Relaxed crystal structures

U16Zr16C31 (R3m), no spin, relaxed in r2SCAN:
{"group": "R3m", "cell": {"a": 13.535, "c": 16.996}, "sites": [["Zr", "3a", 0, 0, 0], ["Zr", "9b", 0.4992, 0.5008, 0.002], ["Zr", "9b", 0.2464, 0.7536, 0.0053], ["Zr", "9b", 0.75, 0.25, 0.002], ["Zr", "18c", 0.2498, 0.0004, 0.0021], ["U", "3a", 0, 0, 0.5014], ["U", "9b", 0.5002, 0.4998, 0.5025], ["U", "9b", 0.2499, 0.7501, 0.5017], ["U", "9b", 0.747, 0.253, 0.5007], ["U", "18c", 0.2513, 0.0005, 0.5028], ["C", "9b", 0.4999, 0.5001, 0.2529], ["C", "9b", 0.2496, 0.7504, 0.2528], ["C", "9b", 0.75, 0.25, 0.2523], ["C", "18c", 0.2489, 0.0005, 0.253], ["C", "3a", 0, 0, 0.7507], ["C", "9b", 0.4975, 0.5025, 0.7527], ["C", "9b", 0.2508, 0.7492, 0.75], ["C", "9b", 0.7498, 0.2502, 0.7511], ["C", "18c", 0.2499, -0.0002, 0.7512]]}

PaZrC2 (R-3m), relaxed in r2SCAN:
{"group": "R-3m", "cell": {"a": 3.467, "c": 17.142}, "sites": [["Zr", "3a", 0, 0, 0], ["Pa", "3b", 0, 0, 0.5], ["C", "6c", 0, 0, 0.253]]}

NpZrC2 (R-3m), relaxed in r2SCAN:
{"group": "R-3m", "cell": {"a": 3.393, "c": 17.295}, "sites": [["Zr", "3a", 0, 0, 0], ["Np", "3b", 0, 0, 0.5], ["C", "6c", 0, 0, 0.2535]]}

NpZrC2 (R-3m), no spin, relaxed in r2SCAN:
{"group": "R-3m", "cell": {"a": 3.343, "c": 17.007}, "sites": [["Zr", "3a", 0, 0, 0], ["Np", "3b", 0, 0, 0.5], ["C", "6c", 0, 0, 0.2502]]}

Np16Zr16C31 (R3m), no spin, relaxed in r2SCAN:
{"group": "R3m", "cell": {"a": 13.305, "c": 17.035}, "sites": [["Zr", "3a", 0, 0, 0], ["Zr", "9b", 0.4979, 0.5021, 0.0065], ["Zr", "9b", 0.2464, 0.7536, 0.0127], ["Zr", "9b", 0.7502, 0.2498, 0.006], ["Zr", "18c", 0.2483, -0.0004, 0.007], ["Np", "3a", 0, 0, 0.5068], ["Np", "9b", 0.5023, 0.4977, 0.507], ["Np", "9b", 0.2496, 0.7504, 0.505], ["Np", "9b", 0.7343, 0.2657, 0.5063], ["Np", "18c", 0.2556, 0.003, 0.5078], ["C", "9b", 0.4993, 0.5007, 0.2554], ["C", "9b", 0.2485, 0.7515, 0.2564], ["C", "9b", 0.7508, 0.2492, 0.254], ["C", "18c", 0.2475, 0.0022, 0.2574], ["C", "3a", 0, 0, 0.755], ["C", "9b", 0.4967, 0.5033, 0.7605], ["C", "9b", 0.2499, 0.7501, 0.7489], ["C", "9b", 0.75, 0.25, 0.7586], ["C", "18c", 0.2499, -0.001, 0.7558]]}

UZrC2 (Fd-3m), relaxed in r2SCAN:
{"group": "Fd-3m", "origin": 2, "cell": {"a": 9.696}, "sites": [["Zr", "16c", 0, 0, 0], ["U", "16d", 0.5, 0.5, 0.5], ["C", "32e", 0.2496, 0.2496, 0.2496]]}

ScZr5C6 (C2/m), relaxed in r2SCAN:
{"group": "C2/m", "cell": {"a": 5.763, "b": 9.979, "c": 5.761, "beta": 109.49}, "sites": [["Sc", "2b", 0, 0.5, 0], ["Zr", "4g", 0, 0.1669, 0], ["Zr", "2c", 0, 0, 0.5], ["Zr", "4h", 0, 0.3339, 0.5], ["C", "4i", 0.2479, 0, 0.2517], ["C", "8j", 0.2516, 0.3321, 0.2509]]}

UZrC2 (I41/amd), relaxed in r2SCAN:
{"group": "I4_1/amd", "origin": 1, "cell": {"a": 4.862, "c": 9.699}, "sites": [["Zr", "4a", 0, 0, 0], ["U", "4b", 0, 0, 0.5], ["C", "8e", 0, 0, 0.2511]]}

U3Zr2C5 (C2/m), relaxed in r2SCAN:
{"group": "C2/m", "cell": {"a": 11.576, "b": 3.428, "c": 8.451, "beta": 119.81}, "sites": [["U", "2a", 0, 0, 0], ["U", "4i", 0.401, 0, 0.6007], ["Zr", "4i", 0.201, 0, 0.8064], ["C", "2c", 0, 0, 0.5], ["C", "4i", 0.2039, 0, 0.2987], ["C", "4i", 0.3978, 0, 0.0977]]}

U18Zr12C29 (Pm), no spin, relaxed in r2SCAN:
{"group": "Pm", "cell": {"a": 11.5, "b": 10.19, "c": 8.396, "beta": 119.99}, "sites": [["U", "1a", 0, 0, 0], ["U", "2c", 0.0013, 0.333, -0.008], ["U", "1a", 0.3962, 0, 0.5913], ["U", "2c", 0.4005, 0.3326, 0.5913], ["U", "1a", 0.5999, 0, 0.3919], ["U", "2c", 0.6008, 0.3337, 0.3906], ["U", "1b", 0.5009, 0.5, -0.008], ["U", "2c", 0.4997, 0.1667, -0.0105], ["U", "1b", 0.9032, 0.5, 0.5894], ["U", "2c", 0.9009, 0.1667, 0.5922], ["U", "1b", 0.1009, 0.5, 0.3899], ["U", "2c", 0.1001, 0.1572, 0.3905], ["Zr", "1a", 0.2008, 0, 0.8019], ["Zr", "2c", 0.2005, 0.3324, 0.7942], ["Zr", "1a", 0.7955, 0, 0.1849], ["Zr", "2c", 0.8007, 0.3322, 0.1858], ["Zr", "1b", 0.7016, 0.5, 0.7956], ["Zr", "2c", 0.7005, 0.1668, 0.7953], ["Zr", "1b", 0.2996, 0.5, 0.186], ["Zr", "2c", 0.3031, 0.173, 0.1844], ["C", "1a", -0.0012, 0, 0.4926], ["C", "2c", 0.0049, 0.3258, 0.4859], ["C", "2c", 0.2027, 0.332, 0.2893], ["C", "1a", 0.8051, 0, 0.7048], ["C", "2c", 0.7989, 0.3338, 0.6939], ["C", "1a", 0.3994, 0, 0.0917], ["C", "2c", 0.3979, 0.3332, 0.0888], ["C", "1a", 0.5969, 0, 0.8867], ["C", "2c", 0.6014, 0.3336, 0.8927], ["C", "1b", 0.501, 0.5, 0.4912], ["C", "2c", 0.4996, 0.1655, 0.4919], ["C", "1b", 0.7062, 0.5, 0.2892], ["C", "2c", 0.7022, 0.167, 0.2873], ["C", "1b", 0.2977, 0.5, 0.694], ["C", "2c", 0.295, 0.1649, 0.693], ["C", "1b", 0.9001, 0.5, 0.0884], ["C", "2c", 0.8989, 0.1649, 0.0897], ["C", "1b", 0.1001, 0.5, 0.8904], ["C", "2c", 0.1006, 0.1661, 0.8963]]}

U3Zr2C5 (C2/m), no spin, relaxed in r2SCAN:
{"group": "C2/m", "cell": {"a": 11.525, "b": 3.408, "c": 8.401, "beta": 119.83}, "sites": [["U", "2a", 0, 0, 0], ["U", "4i", 0.4006, 0, 0.601], ["Zr", "4i", 0.2006, 0, 0.8051], ["C", "2c", 0, 0, 0.5], ["C", "4i", 0.2033, 0, 0.2979], ["C", "4i", 0.399, 0, 0.0973]]}

UZr2C3 (C2/m), relaxed in r2SCAN:
{"group": "C2/m", "cell": {"a": 5.867, "b": 10.162, "c": 5.896, "beta": 109.28}, "sites": [["Zr", "2b", 0, 0.5, 0], ["U", "4g", 0, 0.1667, 0], ["Zr", "2c", 0, 0, 0.5], ["Zr", "4h", 0, 0.3345, 0.5], ["C", "4i", 0.247, 0, 0.2518], ["C", "8j", 0.251, 0.3311, 0.2463]]}

UZr2C3 (Fddd), relaxed in r2SCAN:
{"group": "Fddd", "origin": 2, "cell": {"a": 6.813, "b": 9.591, "c": 20.315}, "sites": [["U", "16g", 0.125, 0.125, 0.7084], ["Zr", "16g", 0.125, 0.125, 0.0424], ["Zr", "16g", 0.125, 0.125, 0.8762], ["C", "16e", 0.8743, 0.125, 0.125], ["C", "32h", 0.6258, 0.3724, 0.0406]]}

UZr2C3 (P-3m1), relaxed in r2SCAN:
{"group": "P-3m1", "cell": {"a": 3.393, "c": 8.396}, "sites": [["U", "1a", 0, 0, 0], ["Zr", "2d", "1/3", "2/3", 0.6559], ["C", "2d", "1/3", "2/3", 0.1711], ["C", "1b", 0, 0, 0.5]]}
